Relaxed structures: Fd-3m C(110) on P63/mmc GaS(0001)

5 cells of C(110) on 4 of GaS(0001), with [001] along [11-20]; the film is strained by +0.5% and −1.5% in the plane and +0.1% along its normal. The learned potential PET-MAD placed the film on the substrate, for up to three pairs of terminations. DFT then relaxed up to 6 Å on each side of the interface, with the rest of the substrate held and the rest of the film rigid, and the same atoms of each slab alone.

The interface (C110Ga24H10S24), relaxed in r2SCAN+rVV10:
168
Lattice="3.5784 0 0 0 12.3959 0 0 0 50.4" pbc="T T F"
S 0 2.069 6.919
S 1.789 5.168 6.919
S 0 8.267 6.919
S 1.789 11.366 6.919
Ga 1.789 1.036 7.999
Ga 0 4.135 7.999
Ga 1.789 7.234 7.999
Ga 0 10.333 7.999
Ga 1.791 1.032 10.445
Ga 0.002 4.131 10.445
Ga 1.791 7.23 10.445
Ga 0.002 10.329 10.445
S 0 2.066 11.521
S 1.789 5.165 11.521
S 0 8.264 11.521
S 1.789 11.363 11.521
S 1.789 1.033 14.672
S 0 4.132 14.672
S 1.789 7.231 14.672
S 0 10.33 14.672
Ga 0 2.066 15.746
Ga 1.789 5.165 15.746
Ga 0 8.264 15.746
Ga 1.789 11.363 15.746
Ga 0 2.066 18.183
Ga 1.789 5.165 18.183
Ga 0 8.264 18.183
Ga 1.789 11.363 18.183
S 1.789 1.033 19.257
S 0 4.132 19.257
S 1.789 7.231 19.257
S 0 10.33 19.257
S 0 2.066 22.408
S 1.789 5.165 22.408
S 0 8.264 22.408
S 1.789 11.363 22.408
Ga 1.791 1.033 23.478
Ga 3.576 4.132 23.478
Ga 1.791 7.232 23.479
Ga 3.576 10.329 23.476
Ga 1.798 1.032 25.915
Ga 3.565 4.135 25.914
Ga 1.797 7.236 25.915
Ga 3.566 10.322 25.909
S 0.013 2.068 26.984
S 1.771 5.171 26.983
S 0.013 8.262 26.994
S 1.772 11.356 26.974
C 2.229 0.253 30.274
C 2.914 1.492 30.281
C 2.231 2.734 30.274
C 2.922 3.97 30.273
C 2.238 5.211 30.285
C 2.921 6.452 30.275
C 2.234 7.691 30.277
C 2.915 8.935 30.283
C 2.23 10.175 30.278
C 2.921 11.412 30.276
C 1.196 0.253 31.332
C 0.372 1.493 31.33
C 1.201 2.729 31.333
C 0.374 3.966 31.332
C 1.197 5.207 31.329
C 0.376 6.449 31.331
C 1.199 7.689 31.332
C 0.375 8.929 31.331
C 1.196 10.17 31.333
C 0.371 11.41 31.334
C 2.13 0.247 32.624
C 3.021 1.484 32.625
C 2.131 2.723 32.625
C 3.019 3.964 32.623
C 2.129 5.203 32.624
C 3.021 6.441 32.622
C 2.13 7.681 32.624
C 3.021 8.92 32.624
C 2.131 10.159 32.624
C 3.017 11.402 32.626
C 1.233 0.244 33.876
C 0.338 1.484 33.876
C 1.233 2.723 33.876
C 0.338 3.963 33.876
C 1.233 5.202 33.876
C 0.338 6.442 33.876
C 1.233 7.681 33.876
C 0.338 8.921 33.876
C 1.233 10.161 33.876
C 0.338 11.4 33.876
C 2.127 0.244 35.136
C 3.022 1.484 35.136
C 2.127 2.723 35.136
C 3.022 3.963 35.136
C 2.127 5.202 35.136
C 3.022 6.442 35.136
C 2.127 7.681 35.136
C 3.022 8.921 35.136
C 2.127 10.161 35.136
C 3.022 11.4 35.136
C 1.233 0.244 36.395
C 0.338 1.484 36.395
C 1.233 2.723 36.395
C 0.338 3.963 36.395
C 1.233 5.202 36.395
C 0.338 6.442 36.395
C 1.233 7.681 36.395
C 0.338 8.921 36.395
C 1.233 10.161 36.395
C 0.338 11.4 36.395
C 2.127 0.244 37.655
C 3.022 1.484 37.655
C 2.127 2.723 37.655
C 3.022 3.963 37.655
C 2.127 5.202 37.655
C 3.022 6.442 37.655
C 2.127 7.681 37.655
C 3.022 8.921 37.655
C 2.127 10.161 37.655
C 3.022 11.4 37.655
C 1.233 0.244 38.914
C 0.338 1.484 38.914
C 1.233 2.723 38.914
C 0.338 3.963 38.914
C 1.233 5.202 38.914
C 0.338 6.442 38.914
C 1.233 7.681 38.914
C 0.338 8.921 38.914
C 1.233 10.161 38.914
C 0.338 11.4 38.914
C 2.127 0.243 40.167
C 3.023 1.483 40.168
C 2.127 2.722 40.167
C 3.023 3.962 40.168
C 2.127 5.202 40.167
C 3.023 6.441 40.168
C 2.127 7.681 40.167
C 3.023 8.92 40.168
C 2.127 10.16 40.167
C 3.023 11.399 40.168
C 1.231 0.243 41.423
C 0.342 1.482 41.423
C 1.231 2.722 41.423
C 0.342 3.962 41.423
C 1.231 5.201 41.423
C 0.342 6.441 41.423
C 1.231 7.68 41.423
C 0.342 8.92 41.423
C 1.231 10.159 41.423
C 0.342 11.399 41.423
C 2.147 0.243 42.65
C 3.006 1.482 42.65
C 2.147 2.722 42.65
C 3.006 3.961 42.65
C 2.147 5.201 42.65
C 3.006 6.44 42.65
C 2.147 7.68 42.65
C 3.006 8.92 42.65
C 2.147 10.159 42.65
C 3.006 11.399 42.65
H 1.55 0.242 43.564
H 0.026 1.482 43.563
H 1.55 2.721 43.564
H 0.026 3.961 43.563
H 1.55 5.2 43.564
H 0.026 6.44 43.563
H 1.55 7.679 43.564
H 0.026 8.919 43.563
H 1.55 10.159 43.564
H 0.026 11.399 43.563

The strained slab of Fd-3m C(110) alone (C110H10), relaxed in r2SCAN+rVV10:
120
Lattice="3.5784 0 0 0 12.3959 0 0 0 26.88" pbc="T T F"
C 2.226 0.253 6.796
C 2.913 1.491 6.795
C 2.225 2.73 6.795
C 2.911 3.969 6.796
C 2.226 5.208 6.796
C 2.912 6.448 6.798
C 2.226 7.687 6.798
C 2.912 8.927 6.798
C 2.228 10.167 6.798
C 2.911 11.409 6.798
C 0.367 1.49 7.85
C 1.192 2.73 7.85
C 1.191 5.207 7.85
C 1.193 0.25 7.851
C 0.365 3.968 7.851
C 0.367 6.447 7.853
C 1.19 7.688 7.85
C 0.367 8.929 7.852
C 1.194 10.168 7.851
C 0.367 11.407 7.851
C 2.123 0.251 9.144
C 3.013 1.491 9.142
C 2.122 2.729 9.144
C 3.011 3.969 9.144
C 2.122 5.209 9.143
C 3.011 6.449 9.144
C 2.122 7.688 9.143
C 3.011 8.928 9.143
C 2.123 10.168 9.145
C 3.013 11.408 9.143
C 1.225 0.251 10.396
C 0.331 1.49 10.396
C 1.225 2.73 10.396
C 0.331 3.969 10.396
C 1.225 5.209 10.396
C 0.331 6.449 10.396
C 1.225 7.688 10.396
C 0.331 8.928 10.396
C 1.225 10.167 10.396
C 0.331 11.407 10.396
C 2.12 0.251 11.656
C 3.014 1.49 11.656
C 2.12 2.73 11.656
C 3.014 3.969 11.656
C 2.12 5.209 11.656
C 3.014 6.449 11.656
C 2.12 7.688 11.656
C 3.014 8.928 11.656
C 2.12 10.167 11.656
C 3.014 11.407 11.656
C 1.225 0.251 12.915
C 0.331 1.49 12.915
C 1.225 2.73 12.915
C 0.331 3.969 12.915
C 1.225 5.209 12.915
C 0.331 6.449 12.915
C 1.225 7.688 12.915
C 0.331 8.928 12.915
C 1.225 10.167 12.915
C 0.331 11.407 12.915
C 2.12 0.251 14.175
C 3.014 1.49 14.175
C 2.12 2.73 14.175
C 3.014 3.969 14.175
C 2.12 5.209 14.175
C 3.014 6.449 14.175
C 2.12 7.688 14.175
C 3.014 8.928 14.175
C 2.12 10.167 14.175
C 3.014 11.407 14.175
C 1.225 0.251 15.434
C 0.331 1.49 15.434
C 1.225 2.73 15.434
C 0.331 3.969 15.434
C 1.225 5.209 15.434
C 0.331 6.449 15.434
C 1.225 7.688 15.434
C 0.331 8.928 15.434
C 1.225 10.167 15.434
C 0.331 11.407 15.434
C 2.12 0.25 16.688
C 3.015 1.49 16.688
C 2.12 2.729 16.688
C 3.015 3.969 16.688
C 2.12 5.208 16.688
C 3.015 6.448 16.688
C 2.12 7.688 16.688
C 3.015 8.927 16.688
C 2.12 10.167 16.688
C 3.015 11.406 16.688
C 1.223 0.25 17.944
C 0.335 1.489 17.944
C 1.223 2.729 17.944
C 0.335 3.968 17.944
C 1.223 5.208 17.944
C 0.335 6.448 17.944
C 1.223 7.687 17.944
C 0.335 8.927 17.944
C 1.223 10.166 17.944
C 0.335 11.406 17.944
C 2.139 0.249 19.17
C 2.998 1.489 19.17
C 2.139 2.729 19.17
C 2.998 3.968 19.17
C 2.139 5.208 19.17
C 2.998 6.447 19.17
C 2.139 7.687 19.17
C 2.998 8.926 19.17
C 2.139 10.166 19.17
C 2.998 11.406 19.17
H 1.542 0.249 20.084
H 0.018 1.489 20.083
H 1.542 2.728 20.084
H 0.018 3.968 20.083
H 1.542 5.207 20.084
H 0.018 6.447 20.083
H 1.542 7.686 20.084
H 0.018 8.926 20.083
H 1.542 10.165 20.084
H 0.018 11.405 20.083
